Relaxed structures from a DFT study of the reaction Br* + H* → HBr(g) (recombinative desorption) at neighbouring atoms of two dimers in one row (Ge-Br and Ge-H) on otherwise clean Si(001)-2×1

They can include metastable forms and reference structures, such as a clean host or a free molecule. Learned potentials proposed many of the starting structures, and made any amorphous part.

A slab (BrGe2H33Si110), relaxed in r2SCAN+rVV10 with the first 64 atoms held:
146
Lattice="15.3748 0 0 0 15.3748 0 0 0 25" pbc="T T F"
H 1.922 0.789 6
H 5.766 0.789 6
H 9.609 0.789 6
H 13.453 0.789 6
H 1.922 3.055 6
H 5.766 3.055 6
H 9.609 3.055 6
H 13.453 3.055 6
H 1.922 4.633 6
H 5.766 4.633 6
H 9.609 4.633 6
H 13.453 4.633 6
H 1.922 6.899 6
H 5.766 6.899 6
H 9.609 6.899 6
H 13.453 6.899 6
H 1.922 8.476 6
H 5.766 8.476 6
H 9.609 8.476 6
H 13.453 8.476 6
H 1.922 10.742 6
H 5.766 10.742 6
H 9.609 10.742 6
H 13.453 10.742 6
H 1.922 12.32 6
H 5.766 12.32 6
H 9.609 12.32 6
H 13.453 12.32 6
H 1.922 14.586 6
H 5.766 14.586 6
H 9.609 14.586 6
H 13.453 14.586 6
Si 1.922 1.922 6.968
Si 5.766 1.922 6.968
Si 9.609 1.922 6.968
Si 13.453 1.922 6.968
Si 1.922 5.766 6.968
Si 5.766 5.766 6.968
Si 9.609 5.766 6.968
Si 13.453 5.766 6.968
Si 1.922 9.609 6.968
Si 5.766 9.609 6.968
Si 9.609 9.609 6.968
Si 13.453 9.609 6.968
Si 1.922 13.453 6.968
Si 5.766 13.453 6.968
Si 9.609 13.453 6.968
Si 13.453 13.453 6.968
Si 0 1.922 8.327
Si 3.844 1.922 8.327
Si 7.687 1.922 8.327
Si 11.531 1.922 8.327
Si 0 5.766 8.327
Si 3.844 5.766 8.327
Si 7.687 5.766 8.327
Si 11.531 5.766 8.327
Si 0 9.609 8.327
Si 3.844 9.609 8.327
Si 7.687 9.609 8.327
Si 11.531 9.609 8.327
Si 0 13.453 8.327
Si 3.844 13.453 8.327
Si 7.687 13.453 8.327
Si 11.531 13.453 8.327
Si 3.901 0.003 9.677
Si 7.671 0.001 9.686
Si 11.587 -0.001 9.687
Si 15.354 0.001 9.685
Si 3.861 3.842 9.684
Si 7.627 3.846 9.686
Si 11.546 3.842 9.685
Si 15.317 3.842 9.677
Si 3.903 7.685 9.678
Si 7.666 7.688 9.686
Si 11.581 7.689 9.689
Si 15.358 7.687 9.684
Si 3.862 11.532 9.682
Si 7.64 11.527 9.69
Si 11.556 11.53 9.683
Si 15.318 11.533 9.678
Si 1.95 0.001 10.939
Si 1.892 3.843 10.94
Si 1.951 7.686 10.941
Si 1.895 11.532 10.94
Si 9.583 3.844 10.952
Si 9.625 7.693 10.959
Si 9.602 11.517 10.957
Si 9.633 15.368 10.956
Si 5.786 0.011 11.129
Si 13.477 0.001 11.143
Si 5.735 3.843 11.141
Si 13.431 3.834 11.128
Si 5.784 7.68 11.136
Si 13.477 7.688 11.135
Si 5.741 11.534 11.133
Si 13.436 11.54 11.133
Si 1.92 1.921 12.267
Si 9.604 1.92 12.282
Si 1.924 5.764 12.268
Si 9.575 5.77 12.274
Si 1.924 9.609 12.266
Si 9.608 9.604 12.297
Si 9.636 13.439 12.27
Si 1.92 13.454 12.266
Si 13.476 5.754 12.526
Si 5.741 9.609 12.53
Si 13.475 9.615 12.531
Si 5.746 13.467 12.527
Si 5.763 1.923 12.553
Si 13.454 1.924 12.551
Si 5.76 5.759 12.552
Si 13.452 13.457 12.552
Si 7.782 13.451 13.748
Si 3.733 1.817 13.804
Si 11.428 1.82 13.812
Si 0.107 2.03 13.805
Si 7.784 2.045 13.821
Si 7.79 5.644 13.789
Si 0.111 5.652 13.803
Si 11.447 5.792 13.758
Si 3.736 5.873 13.807
Si 3.733 9.499 13.806
Si 7.767 9.638 13.754
Si 11.458 9.616 13.782
Si 0.113 9.721 13.8
Si 0.106 13.347 13.8
Si 11.422 13.528 13.798
Si 3.732 13.568 13.802
Si 0.988 0 14.539
Si 8.719 0.05 14.536
Si 2.85 3.846 14.542
Si 10.489 3.819 14.542
Si 0.989 7.687 14.531
Si 2.855 11.534 14.534
Ge 8.365 7.658 14.946
Si 10.859 11.559 14.937
Si 10.818 7.692 14.963
Ge 8.425 11.543 15.043
Si 10.933 15.366 15.238
Si 3.213 0.004 15.265
Si 0.625 3.841 15.269
Si 8.275 3.856 15.272
Si 3.209 7.687 15.265
Si 0.632 11.534 15.26
H 7.856 11.566 16.464
Br 7.494 7.712 17.12
